Relaxed structures: Fm-3m Au(111) on P-3m1 Ge2Sb2Te5(0001)

9 cells of Au(111) on 4 of Ge2Sb2Te5(0001), with [01-1] along [11-20]; the film is strained by −2.7% and −2.7% in the plane and +3.6% along its normal. The learned potential PET-MAD placed the film on the substrate, for up to three pairs of terminations. DFT then relaxed up to 6 Å on each side of the interface, with the rest of the substrate held and the rest of the film rigid, and the same atoms of each slab alone.

The interface (Au45Ge16Sb16Te40), relaxed in r2SCAN+rVV10:
117
Lattice="8.4865 0 0 -4.2433 7.3495 0 0 0 57.6" pbc="T T F"
Te 2.125 1.227 6.696
Te 6.368 1.227 6.696
Te 0.003 4.902 6.696
Te 4.247 4.902 6.696
Sb 0.006 0.004 8.402
Sb 4.249 0.004 8.402
Sb -2.116 3.679 8.402
Sb 2.127 3.679 8.402
Te 0.002 2.452 10.417
Te 4.245 2.452 10.417
Te -2.12 6.127 10.417
Te 2.124 6.127 10.417
Ge 2.122 1.225 12.077
Ge 6.365 1.225 12.077
Ge 0 4.9 12.077
Ge 4.243 4.9 12.077
Te 0 0 13.796
Te 4.243 0 13.796
Te -2.122 3.675 13.796
Te 2.122 3.675 13.796
Ge 0 2.45 15.515
Ge 4.243 2.45 15.515
Ge -2.122 6.125 15.515
Ge 2.122 6.125 15.515
Te 2.122 1.225 17.174
Te 6.365 1.225 17.174
Te 0 4.9 17.174
Te 4.243 4.9 17.174
Sb 0 0 19.203
Sb 4.243 0 19.203
Sb -2.122 3.675 19.203
Sb 2.122 3.675 19.203
Te 0 2.45 20.906
Te 4.243 2.45 20.906
Te -2.122 6.125 20.906
Te 2.122 6.125 20.906
Te 2.122 1.225 24.016
Te 6.365 1.225 24.016
Te 0 4.9 24.016
Te 4.243 4.9 24.016
Sb 0 0 25.719
Sb 4.243 0 25.719
Sb -2.122 3.675 25.719
Sb 2.122 3.675 25.719
Te 0 2.45 27.748
Te 4.243 2.45 27.748
Te -2.122 6.125 27.748
Te 2.122 6.125 27.748
Ge 2.122 1.225 29.407
Ge 6.365 1.225 29.407
Ge 0 4.9 29.407
Ge 4.243 4.9 29.407
Te 0 0 31.126
Te 4.243 0 31.126
Te -2.122 3.675 31.126
Te 2.122 3.675 31.126
Ge 0 2.45 32.845
Ge 4.243 2.45 32.845
Ge -2.122 6.125 32.845
Ge 2.122 6.125 32.845
Te 2.141 1.213 34.521
Te 6.382 1.213 34.523
Te 0.019 4.889 34.522
Te 4.263 4.887 34.48
Sb 2.126 3.693 36.492
Sb 6.335 3.688 36.514
Sb 4.225 7.333 36.503
Sb 4.229 0.007 36.604
Te 0.021 2.437 38.177
Te 4.262 2.445 38.332
Te -2.111 6.106 38.335
Te 2.147 6.106 38.314
Au -0.057 2.405 40.98
Au 2.767 2.401 41.007
Au 5.605 2.4 41.01
Au -1.466 4.853 41.011
Au 1.355 4.855 40.998
Au -2.886 7.31 41.002
Au 2.77 7.307 40.992
Au 4.191 4.851 41.082
Au -0.061 7.306 41.072
Au -0.007 0.741 43.464
Au 2.818 0.745 43.5
Au 5.661 0.739 43.493
Au -1.416 3.19 43.467
Au 1.409 3.193 43.469
Au 4.24 3.186 43.511
Au -2.829 5.644 43.509
Au 0.001 5.636 43.495
Au 2.823 5.642 43.508
Au 1.496 1.51 45.933
Au 4.325 1.51 45.933
Au 7.153 1.51 45.933
Au 0.081 3.96 45.933
Au 2.91 3.96 45.933
Au 5.739 3.96 45.933
Au -1.333 6.41 45.933
Au 1.496 6.41 45.933
Au 4.324 6.41 45.933
Au 0.086 2.324 48.401
Au 2.915 2.324 48.401
Au 5.744 2.324 48.401
Au -1.328 4.774 48.401
Au 1.501 4.774 48.401
Au 4.329 4.774 48.401
Au -2.743 7.223 48.401
Au 0.086 7.223 48.401
Au 2.915 7.223 48.401
Au 0.086 0.692 50.931
Au 2.915 0.692 50.931
Au 5.744 0.692 50.931
Au -1.329 3.142 50.931
Au 1.5 3.142 50.931
Au 4.329 3.142 50.931
Au -2.743 5.592 50.931
Au 0.086 5.592 50.931
Au 2.915 5.592 50.931

The strained slab of Fm-3m Au(111) alone (Au45), relaxed in r2SCAN+rVV10:
45
Lattice="8.4865 0 0 -4.2433 7.3495 0 0 0 23.04" pbc="T T F"
Au -0.091 2.424 6.584
Au 2.738 2.424 6.585
Au 5.566 2.424 6.585
Au -1.506 4.874 6.585
Au 1.323 4.874 6.584
Au 4.152 4.874 6.585
Au -2.92 7.324 6.584
Au -0.091 7.324 6.585
Au 2.738 7.324 6.584
Au -0.07 0.78 9.066
Au 2.759 0.78 9.067
Au 5.588 0.78 9.066
Au -1.484 3.23 9.067
Au 1.345 3.23 9.066
Au 4.173 3.23 9.067
Au -2.899 5.68 9.066
Au -0.07 5.68 9.066
Au 2.759 5.68 9.066
Au 1.388 1.573 11.525
Au 4.217 1.573 11.525
Au 7.046 1.573 11.525
Au -0.026 4.023 11.525
Au 2.803 4.023 11.525
Au 5.632 4.023 11.525
Au -1.44 6.473 11.525
Au 1.388 6.473 11.525
Au 4.217 6.473 11.525
Au -0.021 2.387 13.992
Au 2.808 2.387 13.992
Au 5.637 2.387 13.992
Au -1.435 4.837 13.992
Au 1.393 4.837 13.992
Au 4.222 4.837 13.992
Au -2.85 7.287 13.992
Au -0.021 7.287 13.992
Au 2.808 7.287 13.992
Au -0.021 0.756 16.523
Au 2.808 0.756 16.523
Au 5.636 0.756 16.523
Au -1.436 3.205 16.523
Au 1.393 3.205 16.523
Au 4.222 3.205 16.523
Au -2.85 5.655 16.523
Au -0.021 5.655 16.523
Au 2.808 5.655 16.523
